Relaxed structures: P-62m Pd2Si(11-21) on Fm-3m ScSb(100)

3 cells of Pd2Si(11-21) on 9 of ScSb(100), with [11-2-6] along [01-3]; the film is strained by +1.5% and −4.4% in the plane and +1.6% along its normal. The learned potential PET-MAD placed the film on the substrate, for up to three pairs of terminations. DFT then relaxed up to 6 Å on each side of the interface, with the rest of the substrate held and the rest of the film rigid, and the same atoms of each slab alone.

The interface (90 Pd, 36 Sb, 36 Sc and 45 Si atoms), relaxed in r2SCAN+rVV10:
207
Lattice="4.152 8.3039 0 -16.6078 4.152 0 0 0 35.84" pbc="T T F"
Sb -0.001 0.005 7.05
Sb -12.456 4.157 7.05
Sb -8.304 4.157 7.05
Sb -4.152 4.157 7.05
Sb -0.001 4.157 7.05
Sb -12.456 8.309 7.05
Sb -8.304 8.309 7.05
Sb -4.152 8.309 7.05
Sb -0.001 8.309 7.05
Sc -6.231 2.085 7.348
Sc -2.079 2.085 7.348
Sc -14.534 6.237 7.348
Sc -10.383 6.237 7.348
Sc -6.231 6.237 7.348
Sc -2.079 6.237 7.348
Sc 2.073 6.237 7.348
Sc -10.383 10.389 7.348
Sc -6.231 10.389 7.348
Sc 0.001 0.003 10.085
Sc -12.455 4.155 10.085
Sc -8.303 4.155 10.085
Sc -4.151 4.155 10.085
Sc 0.001 4.155 10.085
Sc -12.455 8.307 10.085
Sc -8.303 8.307 10.085
Sc -4.151 8.307 10.085
Sc 0.001 8.307 10.085
Sb -6.228 2.079 10.176
Sb -2.076 2.079 10.176
Sb -14.532 6.231 10.176
Sb -10.38 6.231 10.176
Sb -6.228 6.231 10.176
Sb -2.076 6.231 10.176
Sb 2.076 6.231 10.176
Sb -10.38 10.383 10.176
Sb -6.228 10.383 10.176
Sc -6.228 2.088 13.037
Sb -0.007 4.162 13.019
Sc -10.405 6.232 13.027
Sc -6.227 6.183 13.01
Sc -2.051 6.239 13.046
Sc 2.072 6.236 13.049
Sb -8.297 8.295 13.046
Sb -4.166 8.317 12.974
Sb -12.443 12.438 13.024
Sc -2.059 2.065 13.074
Sb -12.479 4.145 13.076
Sb -4.129 4.136 13.057
Sb -8.321 4.15 13.104
Sc -14.554 6.234 13.057
Sb -12.476 8.306 13.104
Sb 0.011 8.321 13.107
Sc -10.383 10.353 13.129
Sc -6.246 10.402 13.091
Sc -4.101 8.324 15.796
Sb -6.176 2.09 15.945
Sc -16.588 4.155 15.901
Sc -0.05 4.257 15.919
Sb -10.43 6.178 15.899
Sb -6.17 6.316 15.874
Sc -8.348 8.236 15.944
Sc -12.533 4.128 16.018
Sc -4.127 4.202 16.008
Sb -2.106 6.248 15.958
Sb 2.133 6.249 16.005
Sb -14.615 6.294 15.994
Sb -2.062 2.103 16.095
Sc -8.279 4.23 16.136
Sc -12.489 8.247 16.106
Sc 0.021 8.282 16.126
Sb -10.428 10.326 16.209
Sb -6.247 10.375 16.152
Pd -4.038 10.245 17.942
Si 0.577 1.679 18.301
Pd 1.534 4.024 18.332
Si -5.816 5.285 18.265
Pd -11.448 6.103 18.327
Si -2.237 8.649 18.292
Pd -8.078 9.783 18.282
Pd -1.523 0.603 18.36
Si 0.909 6.468 18.448
Si -9.18 6.866 18.395
Pd -5.537 2.77 18.465
Pd -1.113 3.414 18.514
Pd -1.438 6.276 18.542
Pd -10.648 8.849 18.544
Pd -13.339 10.304 18.539
Pd -10.447 3.482 18.636
Pd -4.284 7.491 18.569
Pd -11.047 11.78 18.576
Si -12.81 3.844 18.698
Pd -3.637 4.717 18.831
Pd -8.028 4.668 18.877
Si -3.162 2.439 19.214
Pd -6.997 7.259 19.17
Si -12.784 8.03 19.198
Pd -0.06 8.571 19.193
Si -5.807 9.38 19.237
Pd -13.938 5.806 19.405
Si -0.006 4.653 20.32
Si -10.12 5.136 20.39
Si 3.675 7.816 20.37
Si -9.676 10.193 20.382
Si -6.92 3.227 20.531
Si -3.292 6.36 20.562
Pd -2.428 9.063 20.75
Pd 0.301 2.151 20.804
Pd -5.521 5.383 20.825
Pd 1.529 6.726 20.819
Pd -9.332 7.607 20.772
Pd -12.19 4.012 20.962
Pd -2.201 1.15 21.081
Pd -9.141 2.579 21.059
Pd -11.862 6.752 21.082
Pd -14.373 8.223 21.112
Pd -11.951 9.568 21.074
Pd -7.462 9.599 21.095
Pd -4.674 2.697 21.154
Pd -2.193 3.953 21.162
Pd -4.966 8.093 21.182
Pd -14.979 3.759 21.456
Pd -1.164 6.493 21.491
Pd -8.148 5.09 21.663
Si -7.095 7.239 21.695
Si -0.158 8.635 21.715
Si -13.99 5.906 21.776
Si -1.219 2.377 22.94
Si -4.422 4.266 22.913
Si -10.896 7.95 22.93
Si -3.974 9.334 22.944
Si 2.474 5.601 22.953
Pd 3.409 7.955 22.966
Pd -9.469 10.053 23.045
Si -7.218 11.1 22.998
Pd -6.667 3.114 23.126
Pd 0.24 4.503 23.064
Pd -10.503 5.272 23.083
Pd -3.518 6.611 23.053
Pd -13.058 4.483 23.516
Pd -15.607 5.948 23.535
Pd -6.138 5.867 23.516
Pd -8.688 7.332 23.535
Pd 0.782 7.251 23.516
Pd -1.768 8.716 23.535
Pd -3.519 1.768 23.59
Pd -13.207 7.304 23.59
Pd -6.287 8.688 23.59
Pd -9.285 2.829 24.046
Pd -2.365 4.213 24.046
Pd -12.053 9.749 24.046
Si -8.243 4.989 24.085
Si -1.323 6.374 24.085
Si -11.011 11.909 24.085
Si -5.584 2.096 25.225
Si 1.336 3.48 25.225
Si -12.034 5.785 25.243
Si -5.115 7.169 25.243
Si 1.805 8.553 25.243
Si -8.352 9.016 25.225
Pd -11.641 3.117 25.506
Pd -4.721 4.501 25.506
Pd 2.199 5.885 25.506
Pd -0.841 2.33 25.597
Pd -10.529 7.866 25.597
Pd -3.609 9.25 25.597
Pd -7.282 3.701 25.895
Pd -0.362 5.085 25.895
Pd -9.84 5.186 25.869
Pd -2.92 6.57 25.869
Pd -10.05 10.621 25.895
Pd -12.608 12.106 25.869
Pd -14.31 5.109 26.002
Pd -7.39 6.493 26.002
Pd -0.47 7.877 26.002
Pd -3.513 2.079 26.338
Pd -13.2 7.615 26.338
Pd -6.281 8.999 26.338
Si -9.401 2.828 26.554
Si -2.481 4.212 26.554
Si -12.169 9.748 26.554
Pd -5.935 2.117 27.738
Pd 0.985 3.501 27.738
Pd -8.703 9.037 27.738
Si 0.047 1.116 27.819
Pd -11.875 5.56 27.759
Si -9.641 6.652 27.819
Pd -4.955 6.944 27.759
Si -2.721 8.036 27.819
Pd 1.965 8.328 27.759
Si -13.293 3.426 27.851
Si -6.373 4.81 27.851
Si 0.546 6.194 27.851
Pd -11.07 2.823 28.328
Pd -1.612 2.795 28.349
Pd -4.15 4.207 28.328
Pd -8.717 4.34 28.276
Pd 2.77 5.591 28.328
Pd -1.797 5.724 28.276
Pd -11.3 8.331 28.349
Pd -4.38 9.715 28.349
Pd -11.485 11.26 28.276
Si -3.721 1.873 28.772
Pd -14.428 5.339 28.82
Pd -7.508 6.723 28.82
Si -13.409 7.409 28.772
Pd -0.588 8.107 28.82
Si -6.489 8.793 28.772

The strained slab of P-62m Pd2Si(11-21) alone (90 Pd and 45 Si atoms), relaxed in r2SCAN+rVV10:
135
Lattice="4.152 8.3039 0 -16.6078 4.152 0 0 0 24" pbc="T T F"
Si 0.442 1.454 6.781
Pd -5.527 2.645 6.789
Si -12.812 3.7 6.799
Pd 1.392 4.03 6.79
Si -5.892 5.083 6.799
Pd -11.34 5.898 6.79
Si 1.028 6.468 6.799
Si -9.245 6.991 6.781
Pd -4.42 7.282 6.791
Si -2.326 8.375 6.781
Pd 2.499 8.666 6.79
Pd -8.295 9.565 6.79
Pd -1.144 3.178 7.133
Pd -8.263 4.673 7.063
Pd -1.343 6.056 7.063
Pd -10.832 8.714 7.133
Pd -3.912 10.099 7.131
Pd -11.03 11.592 7.063
Si -3.227 2.264 7.348
Pd -10.558 3.221 7.262
Pd -3.638 4.605 7.261
Si -12.915 7.8 7.348
Si -5.995 9.184 7.349
Pd -13.326 10.141 7.261
Pd -13.979 5.688 7.632
Pd -7.059 7.072 7.632
Pd -0.14 8.455 7.632
Si -6.922 3.314 8.711
Si -0.002 4.698 8.711
Si -9.69 10.233 8.711
Si -10.155 5.083 8.756
Si -3.235 6.466 8.756
Si 3.685 7.851 8.755
Pd 0.368 2.13 9.227
Pd -9.32 7.665 9.227
Pd -2.401 9.05 9.227
Pd -12.329 4.01 9.28
Pd -5.41 5.393 9.28
Pd 1.511 6.778 9.28
Pd -2.196 1.219 9.422
Pd -11.884 6.755 9.422
Pd -4.964 8.138 9.423
Pd -4.642 2.721 9.462
Pd -14.33 8.257 9.462
Pd -7.41 9.641 9.462
Pd -9.082 2.614 9.649
Pd -2.163 3.999 9.648
Pd -11.851 9.534 9.649
Pd -15.015 3.768 9.915
Pd -8.096 5.152 9.915
Pd -1.176 6.537 9.915
Si -13.972 5.905 10.101
Si -7.052 7.289 10.101
Si -0.132 8.673 10.101
Si -1.205 2.386 11.308
Si -11.354 2.845 11.314
Si -4.434 4.229 11.313
Si 2.485 5.613 11.313
Si -10.893 7.922 11.308
Si -3.973 9.305 11.309
Pd -6.677 3.124 11.429
Pd 0.243 4.508 11.429
Pd -10.456 5.213 11.36
Pd -3.536 6.596 11.36
Pd 3.384 7.98 11.36
Pd -9.445 10.044 11.429
Pd -13.055 4.489 11.897
Pd -6.135 5.873 11.897
Pd -15.604 5.955 11.915
Pd -8.684 7.339 11.915
Pd 0.785 7.257 11.897
Pd -1.764 8.723 11.915
Pd -3.516 1.774 11.97
Pd -13.204 7.31 11.97
Pd -6.284 8.694 11.97
Pd -9.281 2.835 12.426
Pd -2.361 4.219 12.426
Pd -12.049 9.755 12.426
Si -8.24 4.996 12.466
Si -1.32 6.38 12.466
Si -11.008 11.916 12.466
Si -5.58 2.102 13.606
Si 1.34 3.486 13.606
Si -12.031 5.791 13.623
Si -5.111 7.175 13.623
Si 1.809 8.559 13.623
Si -8.348 9.022 13.606
Pd -11.638 3.123 13.887
Pd -4.718 4.507 13.887
Pd 2.202 5.891 13.887
Pd -0.837 2.336 13.978
Pd -10.525 7.872 13.978
Pd -3.605 9.256 13.978
Pd -9.837 5.192 14.249
Pd -2.917 6.576 14.249
Pd -12.605 12.112 14.249
Pd -7.279 3.708 14.276
Pd -0.359 5.092 14.276
Pd -10.047 10.627 14.276
Pd -14.306 5.115 14.383
Pd -7.387 6.499 14.383
Pd -0.467 7.883 14.383
Pd -3.509 2.085 14.719
Pd -13.197 7.621 14.719
Pd -6.277 9.005 14.719
Si -9.397 2.834 14.934
Si -2.477 4.218 14.934
Si -12.165 9.754 14.934
Pd -5.931 2.123 16.119
Pd 0.989 3.507 16.119
Pd -11.871 5.566 16.14
Pd -4.952 6.95 16.14
Pd 1.968 8.334 16.14
Pd -8.699 9.043 16.119
Si 0.05 1.122 16.2
Si -13.29 3.432 16.231
Si -6.37 4.816 16.231
Si 0.55 6.2 16.231
Si -9.638 6.658 16.2
Si -2.718 8.042 16.2
Pd -11.066 2.829 16.709
Pd -1.609 2.801 16.73
Pd -4.146 4.213 16.709
Pd -8.714 4.346 16.657
Pd 2.774 5.598 16.709
Pd -1.794 5.73 16.657
Pd -11.297 8.337 16.73
Pd -4.377 9.721 16.73
Pd -11.482 11.266 16.657
Si -3.718 1.879 17.152
Pd -14.425 5.346 17.201
Pd -7.505 6.729 17.201
Si -13.406 7.415 17.152
Pd -0.585 8.113 17.201
Si -6.486 8.799 17.152
